Relaxed structures from a DFT study of these cases:
- an O vacancy with added F near the interface of amorphous HfO2 on amorphous InGaZnO4
- an O vacancy near the interface of amorphous HfO2 on amorphous InGaZnO4

They can include metastable forms and reference structures, such as a clean host or a free molecule. Learned potentials proposed many of the starting structures, and made any amorphous part.

A periodic cell (FGa20Hf40In20O159Zn20, charge +1), relaxed in r2SCAN:
260
Lattice="11 0 0 0 11 0 0 0 26.3517" pbc="T T T"
O 7.885 1.044 0.045
O 6.07 8.395 0.107
In 1.734 9.309 0.252
O 4.403 5.702 0.442
O 5.189 0.081 0.458
Ga 0.883 4.338 0.715
O 3.456 8.265 0.669
In 9.538 2.165 0.89
O 10.386 5.594 0.891
Zn 5.242 2.021 0.993
O 0.218 7.963 1.126
O 7.638 9.786 1.53
Zn 6.987 7.506 1.607
O 7.193 5.433 1.694
In 4.85 9.573 1.827
In 1.89 1.047 1.913
In 9.704 9.567 1.866
O 0.749 10.301 1.852
O 0.759 2.845 1.982
O 1.855 5.369 1.984
Zn 7.276 0.604 2.068
O 3.668 2.159 2.195
Ga 9.006 5.517 2.243
In 3.651 6.602 2.209
O 6.633 2.431 2.345
O 8.797 7.465 2.307
Ga 0.665 6.772 2.481
O 9.263 0.863 2.645
O 9.232 3.666 2.645
O 5.368 7.755 2.791
O 3.206 10.451 2.834
Zn 2.962 3.778 2.903
Zn 6.191 4.216 2.894
O 1.997 7.835 3.131
O 5.852 10.87 3.399
O 4.514 4.893 3.472
O 10.467 5.936 3.647
Ga 1.618 9.622 3.584
Zn 4.234 0.944 3.717
Zn 8.146 2.462 3.847
In 0.109 3.848 3.79
O 10.339 9.303 3.933
O 1.227 0.631 4.097
O 7.667 6.001 4.536
In 9.126 7.616 4.521
In 10.192 0.392 4.595
O 2 4.004 4.588
In 5.79 7.196 4.765
Ga 6.836 10.392 4.85
O 6.773 3.279 5.031
O 3.674 6.831 4.965
O 7.293 8.665 4.995
O 8.167 0.693 5.23
O 10.197 2.65 5.2
O 3.739 1.741 5.394
O 2.062 9.447 5.445
In 3.648 4.816 5.56
Ga 7.264 4.82 5.889
In 2.017 0.643 6.093
Zn 5.427 2.177 6.064
Ga 2.996 8.024 6.138
O 5.971 0.099 6.339
O 5.638 5.608 6.33
O 9.915 7.54 6.479
O 10.956 10.766 6.501
O 4.754 8.481 6.732
Zn 0.385 8.825 6.766
Ga 10.626 3.077 6.944
Ga 7.728 0.997 7.084
O 0.069 4.789 7.434
O 8.333 4.912 7.396
O 1.816 7.462 7.419
Ga 4.867 10.156 7.48
O 0.988 1.945 7.616
O 3.271 4.511 7.588
Ga 9.756 6.119 7.585
O 6.452 2.266 7.708
Zn 5.548 6.967 7.736
O 3.134 10.748 7.716
O 9.181 2.189 7.765
Zn 1.735 5.635 8.088
O 8.443 10.619 8.084
In 10.387 0.42 8.443
O 7.189 7.273 8.701
O 0.578 9.569 8.842
In 7.79 3.486 8.922
O 5.729 10.421 9.065
Zn 2.014 2.294 9.169
Ga 4.189 4.545 9.265
O 4.5 6.451 9.273
O 10.242 6.701 9.332
In 7.547 9.199 9.255
Ga 2.362 10.016 9.258
Zn 5.487 1.41 9.434
O 3.92 2.689 9.56
O 6.086 4.486 10.022
O 3.625 8.916 10.002
O 2.378 5.416 10.114
Ga 10.878 8.361 10.065
O 2.146 0.484 10.297
O 7.156 1.988 10.28
O 10.069 0.955 10.416
Ga 3.138 7.156 10.542
O 9.03 3.986 10.576
In 6.315 6.599 10.563
O 9.253 9.05 10.611
Ga 9.619 5.713 10.773
O 1.318 2.768 10.958
O 1.37 7.926 11.072
O 6.477 8.776 11.101
Ga 4.911 9.861 11.087
O 5.061 0.688 11.321
In 8.28 0.663 11.347
Zn 0.629 0.647 11.553
In 3.381 1.845 11.577
Ga 1.694 4.425 11.627
O 8.171 6.428 11.643
Zn 6.706 3.343 11.703
O 10.988 5.238 11.917
O 4.529 6.761 11.896
O 3.478 3.926 12.137
In 9.825 3.243 12.436
In 8.534 8.456 12.541
O 0.265 9.983 12.556
O 4.21 9.432 12.769
O 7.901 2.188 12.89
Ga 4.43 5.237 12.895
Ga 1.04 8.36 12.944
O 8.029 10.519 13.015
O 10.753 1.588 13.207
O 6.154 4.538 13.156
O 2.629 1.045 13.341
O 1.999 6.699 13.406
O 10.372 7.512 13.379
Zn 5.491 8.249 13.455
O 1.181 3.956 13.612
Zn 7.731 5.789 13.713
O 7.192 7.628 13.853
Zn 10.239 10.736 13.931
O 9.411 4.612 14.027
Hf 0.218 5.759 14.076
Zn 3.276 10.347 14.134
Hf 1.403 2.147 14.462
Hf 7.377 0.959 14.603
O 4.188 5.498 14.732
O 1.841 8.871 14.714
O 5.618 2.259 15.061
Hf 2.963 7.161 15.232
O 4.696 8.209 15.305
Hf 5.636 4.234 15.399
O 8.935 10.882 15.366
O 0.646 0.323 15.512
O 8.383 2.349 15.728
O 7.338 5.165 15.655
O 6.057 10.828 15.707
O 1.458 5.831 15.819
O 2.838 2.642 15.861
O 0.044 2.785 15.943
F 9.996 6.124 15.874
O 3.311 10.74 16.047
Hf 9.153 4.184 16.195
Hf 4.496 1.265 16.523
Hf 9.975 1.128 16.561
Hf 1.325 9.766 16.694
Hf 5.844 9.023 16.752
O 7.542 8.079 16.906
O 2.46 7.881 17.131
O 10.824 8.245 17.138
O 5.368 4.256 17.336
Hf 1.732 3.355 17.494
O 10.89 4.463 17.559
Hf 0.758 6.524 17.645
O 10.473 10.608 17.83
O 8.312 4.614 17.941
O 5.115 7.392 17.903
O 5.822 1.454 18.027
Hf 9.042 8.758 18.142
Hf 6.74 6.089 18.169
O 9.344 2.042 18.265
O 3.436 2.258 18.264
O 2.236 10.281 18.344
O 5.109 9.905 18.504
O 2.149 5.126 18.583
O 7.979 10.424 18.568
O 0.983 2.035 18.704
Hf 3.568 8.497 19.008
Hf 5.189 3.196 19.154
O 8.122 7.168 19.181
Hf 9.875 3.846 19.29
O 10.607 6.062 19.362
Hf 9.646 0.49 19.624
O 1.633 7.69 19.579
Hf 2.543 0.838 19.693
O 5.843 5.26 19.705
Hf 6.303 0.245 19.752
O 9.988 8.816 19.978
O 6.822 2.467 20.144
O 4.536 1.254 20.366
O 8.637 4.78 20.525
Hf 1.428 5.725 20.465
O 0.47 0.152 20.598
O 4.245 7.565 20.642
O 2.975 9.894 20.594
O 0.454 4.019 20.745
O 9.667 2.253 20.75
O 4.134 3.82 20.79
O 8.119 0.174 20.927
Hf 9.273 6.701 20.921
Hf 0.768 9.107 21.038
O 2.252 1.968 21.399
O 5.983 9.913 21.426
Hf 4.699 5.697 21.61
Hf 7.558 3.499 21.707
O 0.205 6.997 21.755
O 7.895 7.823 21.845
Hf 0.362 2.22 21.888
O 2.584 5.934 22.046
Hf 4.123 2.317 22.327
O 6.545 5.171 22.279
Hf 4.176 9.206 22.254
Hf 7.896 9.769 22.39
O 2.076 8.686 22.584
O 10.097 9.525 22.551
O 4.029 0.2 22.829
O 6.165 2.396 22.848
O 8.993 5.662 22.855
O 5.103 7.367 23.073
O 4.175 4.269 23.218
O 8.712 2.894 23.258
O 0.606 0.8 23.447
O 0.409 3.385 23.518
Hf 1.54 6.98 23.5
Hf 7.265 6.708 23.553
O 8.525 0.096 23.997
O 7.264 8.747 24.11
O 3.261 2.094 24.287
Hf 9.694 4.417 24.35
Hf 10.4 10.403 24.372
O 3.967 9.243 24.493
O 6.124 0.292 24.555
Hf 7.298 1.993 24.579
O 0.105 6.01 24.615
O 2.965 6.334 24.723
Hf 4.125 0.221 24.866
O 5.904 5.829 24.879
O 0.627 8.611 24.888
Hf 1.205 2.048 25.004
Hf 4.015 4.343 25.188
O 8.494 6.323 25.261
Hf 4.602 7.41 25.323
O 8.243 3.596 25.616
O 5.577 3.044 25.711
Hf 7.277 10.017 25.787
O 10.793 0.793 25.91
O 10.751 3.337 25.921
Hf 10.155 7.261 25.881
O 9.307 9.238 25.9
O 2.27 3.676 26.006
O 2.383 0.372 26.109
Zn 6.88 4.844 26.243

A periodic cell (FGa20Hf40In20O159Zn20, charge +1), relaxed in HSE06:
260
Lattice="11 0 0 0 11 0 0 0 26.3517" pbc="T T T"
O 7.909 1.075 0.045
O 6.072 8.419 0.111
In 1.726 9.32 0.26
O 4.388 5.725 0.434
O 5.195 0.091 0.471
Ga 0.87 4.33 0.714
O 3.448 8.286 0.66
In 9.578 2.125 0.91
O 10.396 5.603 0.878
Zn 5.236 2.03 1.004
O 0.2 7.973 1.129
O 7.681 9.8 1.508
Zn 6.976 7.48 1.591
O 7.195 5.417 1.682
In 4.851 9.572 1.816
In 1.893 1.038 1.921
In 9.71 9.532 1.877
O 0.747 10.298 1.862
O 0.76 2.834 1.982
O 1.851 5.367 1.973
Zn 7.28 0.603 2.065
O 3.651 2.153 2.205
Ga 9.009 5.508 2.22
In 3.641 6.61 2.19
O 8.781 7.447 2.312
O 6.61 2.42 2.378
Ga 0.658 6.764 2.467
O 9.243 3.667 2.631
O 9.258 0.885 2.671
O 5.355 7.752 2.775
O 3.212 10.444 2.82
Zn 2.963 3.786 2.901
Zn 6.197 4.22 2.911
O 1.992 7.829 3.108
O 5.863 10.843 3.397
O 4.509 4.907 3.47
O 10.468 5.926 3.63
Ga 1.643 9.617 3.574
Zn 4.246 0.931 3.709
Zn 8.158 2.459 3.844
In 0.108 3.846 3.787
O 10.293 9.29 3.933
O 1.222 0.605 4.101
O 7.653 5.987 4.538
In 9.103 7.596 4.518
In 10.192 0.369 4.597
O 1.996 4.016 4.581
In 5.784 7.179 4.74
Ga 6.839 10.374 4.854
O 6.785 3.271 5.045
O 3.679 6.852 4.962
O 7.272 8.641 4.988
O 8.175 0.66 5.246
O 10.21 2.643 5.192
O 3.746 1.691 5.402
O 2.059 9.436 5.43
In 3.625 4.853 5.548
Ga 7.251 4.817 5.899
In 2.017 0.618 6.088
Zn 5.436 2.157 6.064
Ga 2.998 8.032 6.142
O 5.978 0.08 6.341
O 5.629 5.617 6.314
O 9.904 7.501 6.464
O 10.954 10.744 6.499
O 4.739 8.482 6.746
Zn 0.371 8.796 6.752
Ga 10.629 3.05 6.939
Ga 7.731 0.975 7.089
O 0.058 4.762 7.435
O 8.315 4.9 7.409
O 1.804 7.442 7.389
Ga 4.864 10.154 7.483
O 0.989 1.92 7.602
O 3.281 4.525 7.568
Ga 9.751 6.091 7.582
O 6.463 2.243 7.714
Zn 5.538 6.967 7.733
O 3.124 10.722 7.71
O 9.185 2.172 7.766
Zn 1.729 5.621 8.08
O 8.438 10.602 8.095
In 10.38 0.39 8.431
O 7.164 7.288 8.712
O 0.575 9.546 8.842
In 7.793 3.462 8.926
O 5.725 10.413 9.063
Zn 2.019 2.267 9.157
Ga 4.188 4.545 9.253
O 4.494 6.442 9.276
O 10.224 6.672 9.332
In 7.537 9.198 9.27
Ga 2.353 10.006 9.256
Zn 5.488 1.404 9.446
O 3.918 2.698 9.552
O 6.091 4.489 10.01
O 3.608 8.912 10.017
O 2.372 5.415 10.11
Ga 10.873 8.334 10.056
O 2.143 0.479 10.284
O 7.155 1.981 10.293
O 10.068 0.916 10.395
Ga 3.136 7.146 10.547
O 9.002 3.971 10.611
In 6.305 6.6 10.556
O 9.251 9.014 10.605
Ga 9.599 5.699 10.78
O 1.332 2.76 10.948
O 1.36 7.912 11.069
O 6.467 8.777 11.099
Ga 4.9 9.857 11.09
O 5.025 0.685 11.307
In 8.304 0.698 11.363
Zn 0.626 0.647 11.543
In 3.368 1.853 11.567
Ga 1.686 4.417 11.613
O 8.152 6.423 11.637
Zn 6.727 3.372 11.697
O 10.978 5.224 11.913
O 4.525 6.747 11.889
O 3.463 3.927 12.143
In 9.817 3.263 12.477
In 8.534 8.459 12.525
O 0.278 9.989 12.562
O 4.22 9.44 12.777
O 7.905 2.198 12.901
Ga 4.421 5.233 12.897
Ga 1.03 8.361 12.936
O 8.053 10.53 13.003
O 10.752 1.604 13.199
O 6.143 4.542 13.166
O 2.624 1.063 13.332
O 1.992 6.712 13.41
O 10.368 7.512 13.362
Zn 5.501 8.267 13.47
O 1.167 3.961 13.615
Zn 7.719 5.807 13.724
O 7.208 7.651 13.844
Zn 10.242 10.749 13.928
O 9.411 4.629 14.037
Hf 0.223 5.768 14.072
Zn 3.259 10.36 14.122
Hf 1.401 2.152 14.463
Hf 7.381 0.968 14.612
O 4.185 5.505 14.731
O 1.837 8.876 14.718
O 5.621 2.269 15.084
Hf 2.962 7.174 15.23
O 4.702 8.207 15.315
Hf 5.633 4.244 15.406
O 8.932 10.898 15.367
O 0.642 0.33 15.511
O 8.393 2.358 15.728
O 7.337 5.163 15.654
O 6.056 10.836 15.71
O 1.459 5.851 15.817
O 2.833 2.644 15.864
O 0.05 2.788 15.948
F 10.002 6.13 15.871
O 3.305 10.753 16.041
Hf 9.152 4.196 16.198
Hf 4.497 1.266 16.533
Hf 9.977 1.136 16.562
Hf 1.335 9.774 16.694
Hf 5.847 9.027 16.759
O 7.545 8.091 16.919
O 2.463 7.89 17.132
O 10.831 8.253 17.146
O 5.377 4.277 17.345
Hf 1.733 3.357 17.497
O 10.893 4.47 17.558
Hf 0.767 6.533 17.646
O 10.473 10.614 17.827
O 8.318 4.626 17.942
O 5.127 7.405 17.914
O 5.822 1.463 18.037
Hf 9.049 8.765 18.146
Hf 6.741 6.094 18.187
O 9.354 2.046 18.264
O 3.441 2.267 18.262
O 2.246 10.285 18.346
O 5.11 9.915 18.501
O 2.143 5.132 18.583
O 7.986 10.431 18.576
O 0.995 2.039 18.707
Hf 3.571 8.508 19.016
Hf 5.191 3.202 19.16
O 8.132 7.176 19.188
Hf 9.882 3.847 19.29
O 10.614 6.066 19.365
Hf 9.653 0.49 19.625
O 1.639 7.693 19.578
Hf 2.545 0.844 19.697
O 5.845 5.264 19.716
Hf 6.309 0.256 19.755
O 9.994 8.835 19.979
O 6.818 2.476 20.157
O 4.536 1.263 20.366
O 8.643 4.781 20.52
Hf 1.423 5.731 20.462
O 0.481 0.156 20.598
O 4.244 7.575 20.648
O 2.979 9.899 20.595
O 9.69 2.249 20.734
O 0.454 4.025 20.748
O 4.146 3.825 20.799
O 8.123 0.18 20.926
Hf 9.275 6.702 20.918
Hf 0.772 9.112 21.036
O 2.258 1.974 21.403
O 5.992 9.921 21.424
Hf 4.694 5.706 21.622
Hf 7.549 3.525 21.712
O 0.208 7.008 21.749
Hf 0.367 2.225 21.887
O 7.913 7.83 21.855
O 2.58 5.938 22.042
Hf 4.127 2.322 22.331
O 6.539 5.192 22.287
Hf 4.184 9.216 22.254
Hf 7.902 9.775 22.387
O 2.08 8.693 22.581
O 10.102 9.535 22.554
O 4.046 0.212 22.837
O 8.983 5.655 22.845
O 6.172 2.419 22.862
O 5.102 7.38 23.072
O 8.729 2.89 23.227
O 4.17 4.274 23.221
O 0.603 0.811 23.45
O 0.411 3.384 23.525
Hf 1.546 6.989 23.492
Hf 7.266 6.723 23.557
O 8.526 0.104 23.999
O 7.257 8.766 24.104
O 3.259 2.094 24.293
Hf 9.695 4.422 24.333
Hf 10.405 10.405 24.371
O 3.979 9.257 24.485
O 6.13 0.317 24.577
Hf 7.323 2 24.564
O 0.109 6.018 24.598
O 2.971 6.35 24.715
Hf 4.133 0.229 24.872
O 5.903 5.859 24.885
O 0.641 8.62 24.895
Hf 1.206 2.052 25.002
Hf 3.998 4.364 25.186
O 8.509 6.354 25.241
Hf 4.603 7.43 25.322
O 8.217 3.631 25.546
O 5.555 3.083 25.742
Hf 7.295 10.031 25.782
O 10.81 0.785 25.914
O 10.728 3.326 25.928
Hf 10.165 7.269 25.863
O 9.317 9.238 25.875
O 2.251 3.689 25.994
O 2.389 0.367 26.119
Zn 6.84 4.814 26.239
